Relaxed surfaces of Fe2PtPd (P4/mmm)

Miller indices refer to the conventional cell with roughly a = 3.8 Å, c = 3.7 Å. A slab's termination, or an adsorbate's site, needn't be the most stable one. Unless it was free, the lattice is the bulk crystal's, which may come from another functional.

A (111) slab (10 Fe, 5 Pd and 5 Pt atoms, net moment 36.2 μB), relaxed in r2SCAN:
20
Lattice="5.3528 0 0 2.5754 4.6925 0 0 0 23.0703" pbc="T T F"
Fe 3.681 0.514 7.031
Fe 2.221 2.979 7.031
Pd 1.005 0.595 7.229
Pt 4.886 2.892 7.282
Pt 2.868 1.697 9.226
Pd 6.815 4.034 9.25
Fe 5.569 1.684 9.436
Fe 4.156 4.072 9.436
Pt 0.202 0.12 11.535
Fe 2.878 0.12 11.535
Fe 1.49 2.466 11.535
Pd 4.166 2.466 11.535
Fe 4.177 0.859 13.634
Fe 2.763 3.248 13.634
Pd 1.517 0.898 13.82
Pt 5.464 3.234 13.844
Pt 3.446 2.04 15.788
Pd 7.327 4.337 15.841
Fe 6.111 1.952 16.04
Fe 4.652 4.418 16.04

A (100) slab (6 Fe, 3 Pd and 3 Pt atoms, net moment 21.7 μB), relaxed in r2SCAN with the first 4 atoms held:
12
Lattice="3.7129 0 0 0 3.8558 0 0 0 23.9194" pbc="T T F"
Pt 0 0 10.996
Fe 1.856 1.928 10.996
Fe 1.856 0 12.924
Pd 0 1.928 12.924
Fe 1.856 1.928 7.14
Pt 0 0 7.188
Fe 1.856 0 9.043
Pd 0 1.928 9.07
Pt 0 0 14.854
Fe 1.856 1.928 14.881
Fe 1.856 0 16.607
Pd 0 1.928 16.809

A (212) slab (36 Fe, 18 Pd and 18 Pt atoms, net moment 129.7 μB), relaxed in r2SCAN:
72
Lattice="5.3528 0 0 -0.202 16.3243 0 0 0 25.6508" pbc="T T F"
Fe 5.094 15.368 7.228
Pt 2.316 15.32 7.355
Fe 1.231 13.085 7.837
Pd 3.892 13.124 7.76
Pd 1.268 5.031 7.855
Fe 4.05 4.968 7.944
Pt 2.748 2.794 8.434
Pt -0.082 10.897 8.45
Fe 0.137 2.794 8.509
Fe 2.655 10.931 8.492
Pd 4.167 0.557 8.925
Fe 1.473 0.604 9.042
Pd 1.384 8.665 8.998
Fe 4.11 8.691 9.132
Pt 2.841 6.467 9.583
Pt 0.03 14.596 9.608
Fe 0.152 6.418 9.699
Fe 2.736 14.546 9.727
Fe 1.472 4.178 10.288
Pd 4.154 4.167 10.347
Pd 1.367 12.315 10.317
Fe 4.033 12.322 10.276
Fe 2.812 1.876 10.866
Fe 0.072 10.007 10.877
Pt 0.139 1.871 10.982
Pt 2.741 10.037 10.971
Fe 1.481 7.738 11.512
Fe 4.039 15.921 11.487
Pd 4.156 7.783 11.598
Pd 1.366 15.946 11.561
Fe 2.8 5.583 12.131
Fe 0.038 13.719 12.143
Pt 2.725 13.684 12.233
Pt 0.151 5.522 12.263
Pd 1.591 3.273 12.825
Fe 4.267 3.273 12.825
Fe 1.49 11.436 12.825
Pd 4.166 11.436 12.825
Pt 3.031 1.025 13.388
Pt 0.255 9.188 13.418
Fe 0.382 0.963 13.52
Fe 2.941 9.152 13.507
Pd 1.613 6.925 14.09
Fe 1.498 15.133 14.139
Pd 4.177 15.089 14.053
Fe 4.293 6.951 14.164
Pt 3.043 4.676 14.669
Pt 0.238 12.834 14.679
Fe 0.37 4.671 14.785
Fe 2.908 12.864 14.773
Pd 4.38 2.38 15.304
Pd 1.613 10.556 15.333
Fe 1.709 2.369 15.363
Fe 4.3 10.549 15.375
Fe 0.243 8.325 15.924
Fe 3.03 0.129 15.952
Pt 2.949 8.275 16.042
Pt 0.341 0.08 16.067
Fe 4.223 14.18 16.519
Fe 1.709 5.942 16.609
Pd 4.367 5.99 16.726
Pd 1.595 14.206 16.653
Fe 3.045 3.753 17.141
Pt 0.434 3.753 17.217
Fe 0.325 11.94 17.159
Pt 3.062 11.974 17.201
Fe 4.484 1.579 17.707
Pd 1.914 1.516 17.796
Fe 1.749 9.786 17.814
Pd 4.44 9.747 17.89
Pt 0.664 7.551 18.295
Fe 3.238 7.503 18.423

A (101) slab (8 Fe, 4 Pd and 4 Pt atoms, net moment 28.8 μB), relaxed in r2SCAN with the first 8 atoms held:
16
Lattice="3.8558 0 0 0 5.3528 0 0 0 23.6407" pbc="T T F"
Fe 0 2.474 9.814
Pt 0 5.151 9.814
Fe 1.928 1.086 11.152
Pd 1.928 3.762 11.152
Pt 0 2.373 12.489
Fe 0 5.05 12.489
Pd 1.928 0.985 13.826
Fe 1.928 3.661 13.826
Pt 0 2.688 7.276
Fe 0 5.233 7.269
Pd 1.928 1.131 8.374
Fe 1.928 3.827 8.473
Fe 0 2.348 15.137
Pt 0 5.001 15.25
Fe 1.928 0.865 16.356
Pd 1.928 3.429 16.421
